Relaxed structures from a DFT study of an adlayer of CoCp on Co/Si-terminated CoSi(100)

They can include metastable forms and reference structures, such as a clean host or a free molecule. Learned potentials proposed many of the starting structures, and made any amorphous part.

A slab (C10Co50H10Si48, net moment 0.3 μB), relaxed in rev-vdW-DF2 with the first 48 atoms held:
118
Lattice="12.4992 0 0 -3.1248 9.3744 0 0 0 25" pbc="T T F"
Co 0 2.219 6
Co 6.25 2.219 6
Co 3.125 5.344 6
Co 9.374 5.344 6
Co 0 8.469 6
Co 6.25 8.469 6
Si 0.983 0 6.055
Si 7.232 0 6.055
Si 4.107 3.125 6.055
Si 10.357 3.125 6.055
Si 0.983 6.25 6.055
Si 7.232 6.25 6.055
Si 4.687 0.58 6.874
Si 10.937 0.58 6.874
Co 2.468 1.562 6.929
Co 8.718 1.562 6.929
Si 1.562 3.704 6.874
Si 7.812 3.704 6.874
Co -0.657 4.687 6.929
Co 5.593 4.687 6.929
Si -1.562 6.829 6.874
Si 4.687 6.829 6.874
Co 2.468 7.812 6.929
Co 8.718 7.812 6.929
Co 4.687 2.468 8.21
Co 10.937 2.468 8.21
Co 1.562 5.593 8.21
Co 7.812 5.593 8.21
Co -1.562 8.718 8.21
Co 4.687 8.718 8.21
Si 0.58 1.562 8.264
Si 6.829 1.562 8.264
Si 3.704 4.687 8.264
Si 9.954 4.687 8.264
Si 0.58 7.812 8.264
Si 6.829 7.812 8.264
Co 5.344 0 9.139
Co 11.594 0 9.139
Si 3.125 0.983 9.084
Si 9.374 0.983 9.084
Co 2.219 3.125 9.139
Co 8.469 3.125 9.139
Si 0 4.107 9.084
Si 6.25 4.107 9.084
Co -0.906 6.25 9.139
Co 5.344 6.25 9.139
Si 3.125 7.232 9.084
Si 9.374 7.232 9.084
Co 0.023 2.219 10.421
Co 6.267 2.212 10.407
Co 3.144 5.338 10.433
Co 9.389 5.337 10.432
Co 0.01 8.468 10.426
Co 6.258 8.468 10.427
Si 0.987 0.006 10.497
Si 4.114 3.11 10.469
Si 10.368 3.122 10.495
Si 0.984 6.249 10.507
Si 7.233 6.258 10.47
Si 4.108 9.37 10.493
Si 4.691 0.561 11.288
Si 10.948 0.575 11.295
Co 8.726 1.548 11.318
Co 2.485 1.558 11.326
Si 1.561 3.691 11.315
Si 7.822 3.677 11.322
Co -0.634 4.671 11.322
Co 5.622 4.657 11.287
Si -1.548 6.831 11.309
Si 4.684 6.817 11.334
Co 2.477 7.787 11.325
Co 8.725 7.798 11.291
Co 4.761 2.465 12.576
Co 11.02 2.476 12.602
Co 1.566 5.565 12.626
Co 7.818 5.623 12.575
Co -1.529 8.745 12.615
Co 4.714 8.739 12.617
Si 3.772 4.603 12.706
Si 9.92 4.728 12.738
Si 6.879 1.555 12.845
Si 6.835 7.78 12.835
Si 0.633 1.556 12.871
Si 0.59 7.778 12.864
Si 9.476 0.91 13.432
Co 8.453 9.321 13.4
Co 2.187 9.37 13.397
Si 3.212 0.954 13.469
Co 2.24 3.096 13.467
Co 8.495 3.053 13.496
Si 6.343 4.067 13.456
Co -0.997 6.22 13.467
Co 5.341 6.166 13.453
Si 9.423 7.225 13.462
Si 3.161 7.296 13.545
Si 0.097 4.062 13.567
Co 10.688 4.004 14.71
Co 3.165 5.405 14.685
H 8.167 2.818 15.682
C 9.128 3.303 15.899
H 8.605 5.49 15.927
H 2.096 3.043 16.02
H 4.758 3.508 16.075
C 2.572 4.019 16.134
C 9.335 4.706 16.12
H 10.532 1.556 16.173
C 10.356 2.627 16.241
C 3.981 4.257 16.211
C 1.905 5.279 16.332
H 0.834 5.45 16.296
C 4.186 5.652 16.451
C 2.896 6.28 16.544
C 10.676 4.892 16.57
H 5.148 6.146 16.567
C -1.2 3.6 16.663
H 2.708 7.334 16.73
H -1.372 5.849 16.822
H -0.187 3.397 16.999

A slab (C15Co51H15Si48), relaxed in rev-vdW-DF2 with the first 48 atoms held:
129
Lattice="12.4992 0 0 -3.1248 9.3744 0 0 0 25" pbc="T T F"
Co 0 2.219 6
Co 6.25 2.219 6
Co 3.125 5.344 6
Co 9.374 5.344 6
Co 0 8.469 6
Co 6.25 8.469 6
Si 0.983 0 6.055
Si 7.232 0 6.055
Si 4.107 3.125 6.055
Si 10.357 3.125 6.055
Si 0.983 6.25 6.055
Si 7.232 6.25 6.055
Si 4.687 0.58 6.874
Si 10.937 0.58 6.874
Co 2.468 1.562 6.929
Co 8.718 1.562 6.929
Si 1.562 3.704 6.874
Si 7.812 3.704 6.874
Co -0.657 4.687 6.929
Co 5.593 4.687 6.929
Si -1.562 6.829 6.874
Si 4.687 6.829 6.874
Co 2.468 7.812 6.929
Co 8.718 7.812 6.929
Co 4.687 2.468 8.21
Co 10.937 2.468 8.21
Co 1.562 5.593 8.21
Co 7.812 5.593 8.21
Co -1.562 8.718 8.21
Co 4.687 8.718 8.21
Si 0.58 1.562 8.264
Si 6.829 1.562 8.264
Si 3.704 4.687 8.264
Si 9.954 4.687 8.264
Si 0.58 7.812 8.264
Si 6.829 7.812 8.264
Co 5.344 0 9.139
Co 11.594 0 9.139
Si 3.125 0.983 9.084
Si 9.374 0.983 9.084
Co 2.219 3.125 9.139
Co 8.469 3.125 9.139
Si 0 4.107 9.084
Si 6.25 4.107 9.084
Co -0.906 6.25 9.139
Co 5.344 6.25 9.139
Si 3.125 7.232 9.084
Si 9.374 7.232 9.084
Co 0.008 2.214 10.427
Co 6.271 2.221 10.436
Co 3.141 5.349 10.421
Co 9.394 5.333 10.401
Si 7.244 6.232 10.449
Co 0.017 8.462 10.432
Co 6.269 8.461 10.425
Si 0.986 0.005 10.471
Si 4.117 3.136 10.498
Si 10.356 3.112 10.491
Si 0.991 6.257 10.499
Si 4.113 9.372 10.5
Si 4.705 0.581 11.311
Si 10.931 0.565 11.338
Co 8.732 1.528 11.335
Co 2.474 1.552 11.29
Si 1.569 3.704 11.283
Si 7.821 3.67 11.316
Co -0.658 4.671 11.309
Co 5.602 4.699 11.329
Si -1.545 6.8 11.319
Si 4.676 6.822 11.313
Co 2.477 7.817 11.344
Co 8.75 7.78 11.271
Co 7.887 5.607 12.547
Co 4.689 2.454 12.614
Co 10.953 2.481 12.621
Co 1.633 5.602 12.602
Co -1.55 8.738 12.579
Co 4.697 8.684 12.621
Si 6.893 7.744 12.672
Si 0.579 1.526 12.836
Si 6.881 1.46 12.845
Si 3.741 4.694 12.839
Si 9.977 4.66 12.821
Si 0.556 7.854 12.796
Co 2.191 3.074 13.387
Si 0.092 4.018 13.401
Si 9.464 7.187 13.426
Co 8.47 9.286 13.448
Co 5.244 0.008 13.51
Si 3.139 0.968 13.453
Co 8.439 3.103 13.453
Si 6.335 4.198 13.466
Co -0.9 6.154 13.504
Co 5.345 6.252 13.488
Si 9.431 1.029 13.616
Si 3.185 7.209 13.571
Co 6.161 2.458 14.749
Co 6.341 8.461 14.696
Co 1.296 7.046 14.759
H 5.369 5.816 15.492
H -1.291 5.843 15.558
H 8.04 6.392 15.637
C -0.317 6.283 15.83
C 5.83 6.777 15.783
C 7.229 7.051 15.943
H 1.024 4.475 16.018
H -0.788 8.471 16.045
C 0.878 5.543 16.165
C -0.083 7.654 16.187
H 4.039 1.247 16.266
C 4.959 1.818 16.345
H 4.216 3.929 16.259
C 5.11 7.91 16.292
H 4.028 7.968 16.304
C 5.052 3.239 16.355
H 6.543 0.237 16.483
C 6.282 1.282 16.47
C 7.195 2.372 16.533
C 6.435 3.583 16.47
H 6.851 4.582 16.541
C 7.364 8.356 16.501
H 8.277 2.319 16.613
C 1.826 6.442 16.71
C 1.24 7.751 16.711
C 6.049 8.876 16.739
H 8.302 8.856 16.731
H 2.817 6.18 17.072
H 1.699 8.652 17.103
H 8.946 0.457 17.198

A slab (C15Co51H15Si48, net moment 0.9 μB), relaxed in rev-vdW-DF2 with the first 48 atoms held:
129
Lattice="12.4992 0 0 -3.1248 9.3744 0 0 0 25" pbc="T T F"
Co 0 2.219 6
Co 6.25 2.219 6
Co 3.125 5.344 6
Co 9.374 5.344 6
Co 0 8.469 6
Co 6.25 8.469 6
Si 0.983 0 6.055
Si 7.232 0 6.055
Si 4.107 3.125 6.055
Si 10.357 3.125 6.055
Si 0.983 6.25 6.055
Si 7.232 6.25 6.055
Si 4.687 0.58 6.874
Si 10.937 0.58 6.874
Co 2.468 1.562 6.929
Co 8.718 1.562 6.929
Si 1.562 3.704 6.874
Si 7.812 3.704 6.874
Co -0.657 4.687 6.929
Co 5.593 4.687 6.929
Si -1.562 6.829 6.874
Si 4.687 6.829 6.874
Co 2.468 7.812 6.929
Co 8.718 7.812 6.929
Co 4.687 2.468 8.21
Co 10.937 2.468 8.21
Co 1.562 5.593 8.21
Co 7.812 5.593 8.21
Co -1.562 8.718 8.21
Co 4.687 8.718 8.21
Si 0.58 1.562 8.264
Si 6.829 1.562 8.264
Si 3.704 4.687 8.264
Si 9.954 4.687 8.264
Si 0.58 7.812 8.264
Si 6.829 7.812 8.264
Co 5.344 0 9.139
Co 11.594 0 9.139
Si 3.125 0.983 9.084
Si 9.374 0.983 9.084
Co 2.219 3.125 9.139
Co 8.469 3.125 9.139
Si 0 4.107 9.084
Si 6.25 4.107 9.084
Co -0.906 6.25 9.139
Co 5.344 6.25 9.139
Si 3.125 7.232 9.084
Si 9.374 7.232 9.084
Co 0.021 2.214 10.435
Co 6.274 2.216 10.434
Co 3.132 5.341 10.425
Co 9.383 5.351 10.43
Co 0.022 8.464 10.414
Co 6.263 8.466 10.41
Si 4.116 3.131 10.488
Si 10.361 3.138 10.491
Si 0.986 6.252 10.501
Si 7.237 6.255 10.486
Si -2.131 9.364 10.459
Si 4.107 9.366 10.482
Si 4.706 0.57 11.311
Si 10.937 0.568 11.302
Co 2.499 1.547 11.285
Co 8.725 1.543 11.298
Si 1.564 3.691 11.334
Si 7.812 3.696 11.329
Co -0.648 4.67 11.337
Co 5.608 4.674 11.298
Si -1.544 6.804 11.31
Si 4.672 6.824 11.277
Co 2.468 7.809 11.331
Co 8.721 7.818 11.331
Co 10.933 2.445 12.596
Co 4.697 2.451 12.604
Co 1.603 5.6 12.61
Co 7.867 5.639 12.61
Co -1.529 8.723 12.562
Co 4.735 8.717 12.594
Si 0.63 1.483 12.695
Si 6.875 1.466 12.809
Si 3.717 4.668 12.835
Si 9.979 4.669 12.844
Si 6.863 7.819 12.84
Si 0.578 7.866 12.851
Si 9.413 0.941 13.44
Co 5.324 6.257 13.36
Co 5.274 0.004 13.509
Si 3.169 0.966 13.474
Co 2.189 3.046 13.467
Co 8.45 3.067 13.461
Si 6.3 4.219 13.474
Co -0.903 6.229 13.463
Si 3.236 7.197 13.522
Si 9.471 7.186 13.452
Co 8.455 9.329 13.503
Si 0.04 4.133 13.559
Co -0.004 2.211 14.697
Co 6.21 2.447 14.722
Co 1.418 7.012 14.78
H 8.243 8.944 15.518
H 1.51 0.077 15.784
C 11.822 0.546 15.77
H 1.317 4.433 15.949
C 0.714 0.774 16.032
H 10.034 1.87 16.129
C 11.109 1.727 16.196
H 3.936 3.332 16.189
C 1.306 5.487 16.2
H -0.899 5.988 16.206
H 4.591 0.73 16.331
C 4.942 2.934 16.308
C 0.136 6.319 16.289
C 5.296 1.551 16.364
C 6.142 3.7 16.377
H 6.216 4.786 16.375
H 3.487 5.951 16.432
C 2.452 6.29 16.439
H 7.316 0.544 16.506
C 6.724 1.456 16.469
C 7.247 2.786 16.467
C 0.857 2.077 16.587
H 8.292 3.073 16.55
C 0.577 7.647 16.575
C -0.451 2.659 16.706
C 2.007 7.629 16.658
H -0.062 8.511 16.734
H 1.793 2.526 16.912
H 2.65 8.469 16.892
H -0.682 3.638 17.117

A slab (C15Co51H15Si48, net moment 0.9 μB), relaxed in rev-vdW-DF2 with the first 48 atoms held:
129
Lattice="12.4992 0 0 -3.1248 9.3744 0 0 0 25" pbc="T T F"
Co 0 2.219 6
Co 6.25 2.219 6
Co 3.125 5.344 6
Co 9.374 5.344 6
Co 0 8.469 6
Co 6.25 8.469 6
Si 0.983 0 6.055
Si 7.232 0 6.055
Si 4.107 3.125 6.055
Si 10.357 3.125 6.055
Si 0.983 6.25 6.055
Si 7.232 6.25 6.055
Si 4.687 0.58 6.874
Si 10.937 0.58 6.874
Co 2.468 1.562 6.929
Co 8.718 1.562 6.929
Si 1.562 3.704 6.874
Si 7.812 3.704 6.874
Co -0.657 4.687 6.929
Co 5.593 4.687 6.929
Si -1.562 6.829 6.874
Si 4.687 6.829 6.874
Co 2.468 7.812 6.929
Co 8.718 7.812 6.929
Co 4.687 2.468 8.21
Co 10.937 2.468 8.21
Co 1.562 5.593 8.21
Co 7.812 5.593 8.21
Co -1.562 8.718 8.21
Co 4.687 8.718 8.21
Si 0.58 1.562 8.264
Si 6.829 1.562 8.264
Si 3.704 4.687 8.264
Si 9.954 4.687 8.264
Si 0.58 7.812 8.264
Si 6.829 7.812 8.264
Co 5.344 0 9.139
Co 11.594 0 9.139
Si 3.125 0.983 9.084
Si 9.374 0.983 9.084
Co 2.219 3.125 9.139
Co 8.469 3.125 9.139
Si 0 4.107 9.084
Si 6.25 4.107 9.084
Co -0.906 6.25 9.139
Co 5.344 6.25 9.139
Si 3.125 7.232 9.084
Si 9.374 7.232 9.084
Co 0.021 2.215 10.435
Co 6.274 2.216 10.434
Co 3.132 5.341 10.425
Co 9.383 5.352 10.429
Co 0.023 8.464 10.414
Co 6.263 8.466 10.409
Si 4.116 3.131 10.489
Si 10.361 3.139 10.491
Si 0.986 6.252 10.501
Si 7.237 6.256 10.486
Si -2.131 9.365 10.46
Si 4.107 9.366 10.482
Si 4.706 0.571 11.311
Si 10.938 0.569 11.302
Co 2.499 1.547 11.286
Co 8.725 1.543 11.297
Si 1.563 3.691 11.335
Si 7.813 3.697 11.328
Co -0.648 4.67 11.337
Co 5.607 4.674 11.297
Si -1.544 6.805 11.309
Si 4.672 6.824 11.277
Co 2.468 7.809 11.331
Co 8.721 7.818 11.331
Co 10.933 2.445 12.595
Co 4.697 2.451 12.605
Co 1.603 5.6 12.61
Co 7.867 5.639 12.609
Co -1.528 8.724 12.562
Co 4.735 8.717 12.594
Si 0.63 1.484 12.697
Si 6.876 1.466 12.808
Si 3.717 4.668 12.836
Si 9.979 4.67 12.844
Si 6.863 7.819 12.841
Si 0.579 7.867 12.851
Si 9.414 0.941 13.438
Co 5.324 6.258 13.36
Co 5.274 0.004 13.51
Si 3.17 0.967 13.476
Co 2.188 3.046 13.469
Co 8.451 3.067 13.459
Si 6.3 4.219 13.473
Co -0.903 6.231 13.463
Si 3.236 7.196 13.521
Si 9.472 7.187 13.452
Co 8.456 9.329 13.503
Si 0.039 4.135 13.56
Co -0.01 2.212 14.698
Co 6.217 2.448 14.721
Co 1.419 7.013 14.78
H 8.252 8.938 15.519
H 1.513 0.093 15.804
C 11.821 0.545 15.771
C 0.709 0.784 16.041
H 1.242 4.443 15.963
H 10.02 1.854 16.117
C 11.096 1.721 16.19
H 3.932 3.285 16.199
C 1.267 5.498 16.208
H -0.919 6.071 16.229
H 4.647 0.7 16.343
C 4.947 2.911 16.314
C 0.126 6.367 16.303
C 5.333 1.537 16.371
C 6.13 3.704 16.374
H 6.179 4.792 16.369
H 3.464 5.889 16.418
C 2.442 6.261 16.434
H 7.375 0.575 16.503
C 6.763 1.474 16.467
C 7.256 2.815 16.458
H 8.296 3.127 16.534
C 0.838 2.09 16.595
C 2.043 7.617 16.648
C 0.613 7.681 16.577
C -0.476 2.661 16.703
H 0.003 8.566 16.735
H 1.768 2.548 16.925
H 2.717 8.435 16.869
H -0.719 3.64 17.109

A slab (C15Co51H15Si48, net moment 0.2 μB), relaxed in rev-vdW-DF2 with the first 48 atoms held:
129
Lattice="12.4992 0 0 -3.1248 9.3744 0 0 0 25" pbc="T T F"
Co 0 2.219 6
Co 6.25 2.219 6
Co 3.125 5.344 6
Co 9.374 5.344 6
Co 0 8.469 6
Co 6.25 8.469 6
Si 0.983 0 6.055
Si 7.232 0 6.055
Si 4.107 3.125 6.055
Si 10.357 3.125 6.055
Si 0.983 6.25 6.055
Si 7.232 6.25 6.055
Si 4.687 0.58 6.874
Si 10.937 0.58 6.874
Co 2.468 1.562 6.929
Co 8.718 1.562 6.929
Si 1.562 3.704 6.874
Si 7.812 3.704 6.874
Co -0.657 4.687 6.929
Co 5.593 4.687 6.929
Si -1.562 6.829 6.874
Si 4.687 6.829 6.874
Co 2.468 7.812 6.929
Co 8.718 7.812 6.929
Co 4.687 2.468 8.21
Co 10.937 2.468 8.21
Co 1.562 5.593 8.21
Co 7.812 5.593 8.21
Co -1.562 8.718 8.21
Co 4.687 8.718 8.21
Si 0.58 1.562 8.264
Si 6.829 1.562 8.264
Si 3.704 4.687 8.264
Si 9.954 4.687 8.264
Si 0.58 7.812 8.264
Si 6.829 7.812 8.264
Co 5.344 0 9.139
Co 11.594 0 9.139
Si 3.125 0.983 9.084
Si 9.374 0.983 9.084
Co 2.219 3.125 9.139
Co 8.469 3.125 9.139
Si 0 4.107 9.084
Si 6.25 4.107 9.084
Co -0.906 6.25 9.139
Co 5.344 6.25 9.139
Si 3.125 7.232 9.084
Si 9.374 7.232 9.084
Co 0.006 2.219 10.43
Co 6.261 2.224 10.441
Co 3.139 5.339 10.408
Co 9.395 5.333 10.402
Si 7.243 6.237 10.445
Co 0.024 8.466 10.434
Co 6.271 8.468 10.424
Si 0.993 0.014 10.489
Si 7.24 0.014 10.483
Si 4.107 3.122 10.511
Si 10.357 3.117 10.496
Si 0.991 6.243 10.475
Si 10.928 0.576 11.339
Co 2.481 1.541 11.343
Co 8.729 1.543 11.33
Si 1.565 3.69 11.286
Si 7.814 3.679 11.313
Co -0.661 4.682 11.328
Co 5.585 4.699 11.323
Si -1.548 6.813 11.298
Si 4.683 6.826 11.296
Co 2.489 7.805 11.303
Co 8.74 7.793 11.264
Si 4.686 0.567 11.35
Co 7.869 5.616 12.542
Co 4.68 2.451 12.638
Co 10.955 2.492 12.632
Co 1.61 5.591 12.578
Co -1.558 8.69 12.591
Co 4.703 8.709 12.589
Si 0.642 7.74 12.745
Si 6.882 7.76 12.685
Si 0.58 1.529 12.845
Si 6.865 1.48 12.84
Si 9.966 4.661 12.821
Si 3.729 4.695 12.853
Co 2.175 3.109 13.395
Co 8.432 3.114 13.448
Si 0.082 4.048 13.447
Si 9.42 7.184 13.394
Si 6.315 4.213 13.453
Co -0.937 6.188 13.498
Co 5.325 6.27 13.478
Si 3.174 7.213 13.462
Co 2.202 9.318 13.501
Co 8.452 9.296 13.454
Si 3.145 1.013 13.611
Si 9.424 1.047 13.619
Co -0.076 8.449 14.725
Co 6.296 8.487 14.705
Co 6.206 2.496 14.758
H -1.19 5.779 15.5
H 5.399 5.804 15.471
H 8.028 6.494 15.708
C -0.768 6.768 15.764
C 5.8 6.785 15.774
H 1.428 6.332 15.925
C 7.18 7.118 15.984
H -2.593 8.071 16.022
C 0.603 7.019 16.102
C -1.524 7.937 16.151
H 3.926 7.904 16.234
H 4.044 1.485 16.307
H 4.399 4.131 16.281
C 5.012 7.884 16.256
C 5.002 1.985 16.385
C 5.193 3.392 16.367
C 6.598 3.642 16.445
H 6.469 0.294 16.546
C 6.283 1.356 16.503
C 7.272 2.383 16.521
H 7.085 4.61 16.474
H 8.35 2.263 16.576
C 7.234 8.422 16.559
C 0.687 8.321 16.667
C -0.632 8.883 16.712
C 5.891 8.88 16.75
H 8.13 8.969 16.843
H 2.217 0.483 17.11
H 1.588 8.786 17.052
H 8.734 0.439 17.22

A slab (C20Co52H20Si48, net moment 1 μB), relaxed in rev-vdW-DF2 with the first 48 atoms held:
140
Lattice="12.4992 0 0 -3.1248 9.3744 0 0 0 25" pbc="T T F"
Co 0 2.219 6
Co 6.25 2.219 6
Co 3.125 5.344 6
Co 9.374 5.344 6
Co 0 8.469 6
Co 6.25 8.469 6
Si 0.983 0 6.055
Si 7.232 0 6.055
Si 4.107 3.125 6.055
Si 10.357 3.125 6.055
Si 0.983 6.25 6.055
Si 7.232 6.25 6.055
Si 4.687 0.58 6.874
Si 10.937 0.58 6.874
Co 2.468 1.562 6.929
Co 8.718 1.562 6.929
Si 1.562 3.704 6.874
Si 7.812 3.704 6.874
Co -0.657 4.687 6.929
Co 5.593 4.687 6.929
Si -1.562 6.829 6.874
Si 4.687 6.829 6.874
Co 2.468 7.812 6.929
Co 8.718 7.812 6.929
Co 4.687 2.468 8.21
Co 10.937 2.468 8.21
Co 1.562 5.593 8.21
Co 7.812 5.593 8.21
Co -1.562 8.718 8.21
Co 4.687 8.718 8.21
Si 0.58 1.562 8.264
Si 6.829 1.562 8.264
Si 3.704 4.687 8.264
Si 9.954 4.687 8.264
Si 0.58 7.812 8.264
Si 6.829 7.812 8.264
Co 5.344 0 9.139
Co 11.594 0 9.139
Si 3.125 0.983 9.084
Si 9.374 0.983 9.084
Co 2.219 3.125 9.139
Co 8.469 3.125 9.139
Si 0 4.107 9.084
Si 6.25 4.107 9.084
Co -0.906 6.25 9.139
Co 5.344 6.25 9.139
Si 3.125 7.232 9.084
Si 9.374 7.232 9.084
Co 0.014 2.22 10.442
Co 6.264 2.22 10.442
Co 3.14 5.333 10.402
Co 9.389 5.333 10.402
Co 0.022 8.47 10.425
Co 6.271 8.47 10.425
Si 0.994 0.011 10.482
Si 7.244 0.011 10.482
Si 4.109 3.117 10.504
Si 10.359 3.117 10.504
Si 0.992 6.244 10.453
Si 7.242 6.244 10.453
Si 4.684 0.568 11.347
Si 10.934 0.568 11.347
Co 2.481 1.541 11.346
Co 8.73 1.541 11.346
Si 1.566 3.681 11.309
Si 7.816 3.681 11.309
Co -0.666 4.693 11.323
Co 5.584 4.693 11.323
Si -1.562 6.822 11.29
Si 4.688 6.822 11.29
Co 2.484 7.806 11.283
Co 8.734 7.806 11.283
Co 1.611 5.616 12.549
Co 7.861 5.616 12.549
Co 4.671 2.446 12.635
Co 10.921 2.446 12.635
Co -1.551 8.694 12.589
Co 4.699 8.694 12.589
Si 0.638 7.768 12.725
Si 6.888 7.768 12.725
Si 0.61 1.472 12.831
Si 6.86 1.472 12.831
Si 3.706 4.673 12.806
Si 9.955 4.673 12.806
Si 0.068 4.185 13.445
Si 6.318 4.185 13.445
Si 3.162 7.205 13.423
Si 9.412 7.205 13.423
Co 2.179 3.099 13.45
Co 8.429 3.099 13.45
Co -0.946 6.236 13.476
Co 5.304 6.236 13.476
Co 2.205 9.314 13.495
Co 8.455 9.314 13.495
Si 3.152 1.007 13.643
Si 9.402 1.007 13.643
Co -0.026 8.425 14.747
Co 6.224 8.425 14.747
Co -0.049 2.47 14.758
Co 6.201 2.469 14.758
H -1.011 5.687 15.312
H 5.238 5.687 15.312
H 1.627 6.317 15.646
H 7.877 6.317 15.646
C -0.595 6.659 15.662
C 5.654 6.659 15.662
C 0.784 6.931 15.954
C 7.033 6.931 15.955
C -1.374 7.729 16.223
C 4.876 7.73 16.223
H -2.458 7.774 16.179
H 3.791 7.775 16.179
H 4.067 1.352 16.266
H 10.317 1.354 16.266
H 0.254 0.211 16.434
H 6.504 0.211 16.435
C 5.008 1.88 16.367
C 11.258 1.881 16.367
C -1.072 3.292 16.403
C 5.177 3.291 16.402
H 4.375 4.025 16.351
H 10.626 4.026 16.352
C 0.049 1.268 16.457
C 6.298 1.268 16.457
C 1.022 2.307 16.519
C 7.271 2.307 16.519
C 0.33 3.559 16.493
C 6.578 3.559 16.493
H 2.099 2.189 16.58
H 8.348 2.19 16.581
H 0.795 4.535 16.565
H 7.043 4.535 16.565
C 0.844 8.166 16.652
C 7.094 8.166 16.652
C -0.49 8.651 16.834
C 5.76 8.651 16.834
H 1.739 8.637 17.043
H 7.989 8.637 17.043
H 2.356 0.169 17.384
H 8.606 0.17 17.384

A slab (C20Co52H20Si48, net moment 0.6 μB), relaxed in rev-vdW-DF2 with the first 48 atoms held:
140
Lattice="12.4992 0 0 -3.1248 9.3744 0 0 0 25" pbc="T T F"
Co 0 2.219 6
Co 6.25 2.219 6
Co 3.125 5.344 6
Co 9.374 5.344 6
Co 0 8.469 6
Co 6.25 8.469 6
Si 0.983 0 6.055
Si 7.232 0 6.055
Si 4.107 3.125 6.055
Si 10.357 3.125 6.055
Si 0.983 6.25 6.055
Si 7.232 6.25 6.055
Si 4.687 0.58 6.874
Si 10.937 0.58 6.874
Co 2.468 1.562 6.929
Co 8.718 1.562 6.929
Si 1.562 3.704 6.874
Si 7.812 3.704 6.874
Co -0.657 4.687 6.929
Co 5.593 4.687 6.929
Si -1.562 6.829 6.874
Si 4.687 6.829 6.874
Co 2.468 7.812 6.929
Co 8.718 7.812 6.929
Co 4.687 2.468 8.21
Co 10.937 2.468 8.21
Co 1.562 5.593 8.21
Co 7.812 5.593 8.21
Co -1.562 8.718 8.21
Co 4.687 8.718 8.21
Si 0.58 1.562 8.264
Si 6.829 1.562 8.264
Si 3.704 4.687 8.264
Si 9.954 4.687 8.264
Si 0.58 7.812 8.264
Si 6.829 7.812 8.264
Co 5.344 0 9.139
Co 11.594 0 9.139
Si 3.125 0.983 9.084
Si 9.374 0.983 9.084
Co 2.219 3.125 9.139
Co 8.469 3.125 9.139
Si 0 4.107 9.084
Si 6.25 4.107 9.084
Co -0.906 6.25 9.139
Co 5.344 6.25 9.139
Si 3.125 7.232 9.084
Si 9.374 7.232 9.084
Co 0.011 2.216 10.439
Co 6.28 2.224 10.433
Co 3.131 5.346 10.419
Co 9.39 5.332 10.407
Co 0.018 8.46 10.415
Co 6.27 8.463 10.429
Si -2.137 9.372 10.448
Si 7.245 0.002 10.499
Si 4.12 3.14 10.481
Si 10.357 3.113 10.51
Si 7.241 6.24 10.458
Si 0.987 6.253 10.486
Si 4.707 0.588 11.295
Si 10.929 0.559 11.348
Co 2.481 1.554 11.27
Si 1.564 3.701 11.316
Si 7.821 3.674 11.319
Co -0.656 4.667 11.334
Co 5.594 4.703 11.328
Si -1.553 6.792 11.31
Si 4.675 6.825 11.306
Co 2.471 7.825 11.317
Co 8.733 7.797 11.294
Co 8.739 1.529 11.354
Co -1.558 8.724 12.541
Co 10.938 2.437 12.648
Co 4.697 2.461 12.588
Co 1.607 5.633 12.598
Co 7.872 5.61 12.558
Co 4.686 8.676 12.62
Si 0.613 1.478 12.733
Si 6.896 7.756 12.736
Si 0.547 7.881 12.75
Si 6.876 1.467 12.848
Si 3.707 4.678 12.789
Si 9.967 4.661 12.815
Si 3.157 0.971 13.432
Co 2.217 3.062 13.425
Si 9.448 7.176 13.431
Co 5.238 0.024 13.497
Co 8.427 3.099 13.461
Si 0.075 4.115 13.477
Si 6.327 4.184 13.459
Co -0.919 6.198 13.503
Co 5.296 6.228 13.498
Si 3.129 7.223 13.521
Co 8.498 9.29 13.498
Si 9.404 1.006 13.641
Co 0.123 2.327 14.745
Co 1.245 7.159 14.75
Co 6.137 2.455 14.763
Co 6.241 8.435 14.751
H 5.12 5.74 15.266
H -1.198 5.658 15.447
C 5.568 6.708 15.623
H 9.037 9.006 15.643
C -0.294 6.221 15.756
H 7.774 6.262 15.762
H 1.314 4.654 15.859
C -0.142 0.659 15.951
H 2.098 0.742 15.988
C 6.936 6.907 16.019
H 3.751 7.957 15.965
H -1.106 8.266 16.047
C 0.99 5.654 16.102
C 4.812 7.826 16.131
C 1.146 1.225 16.165
H 3.94 1.341 16.231
H 10.311 1.557 16.214
H 4.223 4.013 16.228
C -0.274 7.586 16.174
C 11.388 1.67 16.288
C 4.876 1.874 16.335
C 5.027 3.288 16.342
C 6.166 1.278 16.499
C 6.42 3.572 16.488
H 6.366 0.22 16.553
C 7.124 2.329 16.576
C 0.982 2.553 16.647
H 6.87 4.554 16.564
H 8.199 2.228 16.693
C -0.42 2.828 16.729
C 1.769 6.656 16.728
C 1.001 7.865 16.739
C 7.001 8.119 16.75
C 5.697 8.687 16.821
H 1.797 3.197 16.964
H -0.874 3.756 17.068
H 2.768 6.523 17.132
H 7.886 8.528 17.224
H 1.312 8.811 17.169
H 8.559 0.225 17.346
